Relaxed crystal structures

AgBe2AlO4 (P-3m1), relaxed in r2SCAN:
{"group": "P-3m1", "cell": {"a": 2.792, "c": 10.498}, "sites": [["Ag", "1a", 0, 0, 0], ["Al", "1b", 0, 0, 0.5], ["Be", "2d", "1/3", "2/3", 0.2503], ["O", "2c", 0, 0, 0.2038], ["O", "2d", "1/3", "2/3", 0.4061]]}

Ag4Al2Si3O10 (Pmm2), relaxed in r2SCAN:
{"group": "Pmm2", "cell": {"a": 7.235, "b": 6.848, "c": 6.626}, "sites": [["Ag", "2h", 0.5, 0.2858, 0.198], ["Ag", "2f", 0.3124, 0.5, 0.9164], ["Al", "2e", 0.2641, 0, 0.4619], ["Si", "1a", 0, 0, 0.0817], ["Si", "2g", 0, 0.2648, 0.7026], ["O", "1c", 0.5, 0, 0.4159], ["O", "1b", 0, 0.5, 0.7412], ["O", "4i", 0.1882, 0.2068, 0.5914], ["O", "2e", 0.1851, 0, 0.2138], ["O", "2g", 0, 0.192, 0.9365]]}

Ag6Al2Si2O9 (P-1), relaxed in r2SCAN:
{"group": "P-1", "cell": {"a": 7.207, "b": 8.061, "c": 5.155, "alpha": 86.38, "beta": 112.94, "gamma": 82.11}, "sites": [["Ag", "2i", 0.5334, 0.2602, 0.6801], ["Ag", "2i", 0.3628, 0.4314, 0.1072], ["Ag", "2i", 0.774, 0.4511, 0.5029], ["Al", "2i", 0.2412, 0.0549, 0.8419], ["Si", "2i", 0.031, 0.2209, 0.1926], ["O", "1d", 0.5, 0, 0], ["O", "2i", 0.9526, 0.4107, 0.2383], ["O", "2i", 0.1445, 0.2283, -0.0272], ["O", "2i", 0.1918, 0.112, 0.4883], ["O", "2i", 0.8369, 0.1255, 0.0569]]}

Ag6Al2Si2O9 (P-1), relaxed in r2SCAN:
{"group": "P-1", "cell": {"a": 5.154, "b": 7.041, "c": 8.059, "alpha": 79.2, "beta": 86.38, "gamma": 70.51}, "sites": [["Ag", "2i", 0.229, 0.274, 0.4513], ["Ag", "2i", 0.2442, 0.8628, 0.4311], ["Ag", "2i", 0.3537, 0.9663, 0.7399], ["Al", "2i", 0.1001, 0.7412, 0.0548], ["Si", "2i", 0.3387, 0.4689, 0.7792], ["O", "1a", 0, 0, 0], ["O", "2i", 0.2044, 0.3079, 0.8886], ["O", "2i", 0.2143, 0.547, 0.5895], ["O", "2i", 0.2797, 0.6632, 0.8744], ["O", "2i", 0.3278, 0.6441, 0.2283]]}

Ag6Al2Si2O9 (P1), relaxed in r2SCAN:
{"group": "P1", "cell": {"a": 7.098, "b": 8.29, "c": 5.12, "alpha": 88.3, "beta": 115.62, "gamma": 81.69}, "sites": [["Ag", "1a", 0.5334, 0.2602, 0.78], ["Ag", "1a", 0.3855, 0.4152, 0.2102], ["Ag", "1a", 0.7961, 0.4246, 0.6277], ["Ag", "1a", 0.487, 0.7184, 0.4154], ["Ag", "1a", 0.6528, 0.5567, 1.0019], ["Ag", "1a", 0.2335, 0.5473, 0.5832], ["Al", "1a", 0.2669, 0.0328, 0.9742], ["Al", "1a", 0.7761, 0.9195, 0.1752], ["Si", "1a", 0.0501, 0.2045, 0.3137], ["Si", "1a", 0.9833, 0.7602, 0.8263], ["O", "1a", 0.531, -0.0508, 0.1741], ["O", "1a", 0.2233, 0.1065, 0.6256], ["O", "1a", 0.173, 0.2049, 0.1069], ["O", "1a", 0.8452, 0.1129, 0.1582], ["O", "1a", 0.9668, 0.3913, 0.3505], ["O", "1a", 0.7693, 0.8118, 0.8766], ["O", "1a", 0.9464, 0.7934, 0.4916], ["O", "1a", 0.1505, 0.8706, 1.0268], ["O", "1a", 0.0688, 0.5653, 0.9097]]}

Ag2AlSiO4 (P1), relaxed in r2SCAN:
{"group": "P1", "cell": {"a": 7.538, "b": 6.983, "c": 5.028, "alpha": 110.16, "beta": 113.35, "gamma": 70.99}, "sites": [["Ag", "1a", 0.497, 0.325, 0.372], ["Ag", "1a", 0.4647, 0.7122, 0.7521], ["Ag", "1a", 0.7053, 0.3643, 1.0341], ["Ag", "1a", 0.3134, 0.4228, 0.786], ["Al", "1a", 0.2284, -0.0291, 0.2501], ["Al", "1a", 0.7216, 0.8746, 0.4266], ["Si", "1a", 0.0188, 0.1763, 0.7254], ["Si", "1a", 0.9319, 0.6666, 0.959], ["O", "1a", 0.1384, 0.7403, 1.0856], ["O", "1a", 0.8263, 0.0859, 0.4906], ["O", "1a", 0.2125, 0.0632, 0.6162], ["O", "1a", 0.7552, 0.8103, 0.7518], ["O", "1a", 0.0598, 0.158, 1.0566], ["O", "1a", 0.858, 0.6633, 0.2191], ["O", "1a", 0.467, -0.0612, 0.2455], ["O", "1a", -0.0276, 0.4271, 0.7438]]}

Ag6Al2Ge2O9 (P1), relaxed in r2SCAN:
{"group": "P1", "cell": {"a": 7.155, "b": 8.421, "c": 5.228, "alpha": 87.54, "beta": 115.84, "gamma": 81.82}, "sites": [["Ag", "1a", 0.5334, 0.2602, 0.78], ["Ag", "1a", 0.3897, 0.4131, 0.2186], ["Ag", "1a", 0.7934, 0.4239, 0.6286], ["Ag", "1a", 0.4835, 0.7108, 0.4206], ["Ag", "1a", 0.6512, 0.55, 0.9989], ["Ag", "1a", 0.2351, 0.5412, 0.584], ["Al", "1a", 0.2806, 0.0259, 0.9913], ["Al", "1a", 0.7762, 0.9119, 0.1758], ["Ge", "1a", 0.0547, 0.1979, 0.3205], ["Ge", "1a", 0.9835, 0.7571, 0.8273], ["O", "1a", 0.5399, 0.9328, 0.1942], ["O", "1a", 0.2474, 0.095, 0.65], ["O", "1a", 0.1906, 0.2008, 0.1098], ["O", "1a", 0.8319, 0.1071, 0.1468], ["O", "1a", 0.9633, 0.395, 0.3565], ["O", "1a", 0.7542, 0.8074, 0.8772], ["O", "1a", 0.9666, 0.7915, 0.4847], ["O", "1a", 0.1538, 0.8744, 0.0496], ["O", "1a", 0.073, 0.5498, 0.9054]]}
